Relaxed surfaces of PdCu2Te3 (P63/mmc)

Miller indices refer to the conventional cell with roughly a = 4.2 Å, c = 16.0 Å. A slab's termination, or an adsorbate's site, needn't be the most stable one. Unless it was free, the lattice is the bulk crystal's, which may come from another functional.

A (0001) slab (4 Cu, 2 Pd and 6 Te atoms), relaxed in r2SCAN with the first 4 atoms held:
12
Lattice="4.2341 0 0 -2.1171 3.6668 0 0 0 29.0374" pbc="T T F"
Pd 0 0 12.466
Te 0 2.445 13.796
Cu 0 0 15.241
Te 2.117 1.222 16.516
Te 0 0 7.377
Cu 2.117 1.222 8.305
Cu 0 0 9.834
Te 2.117 1.222 10.982
Cu 0 0 17.769
Te 0 2.445 19.225
Pd 0 0 20.527
Te 2.117 1.222 21.811
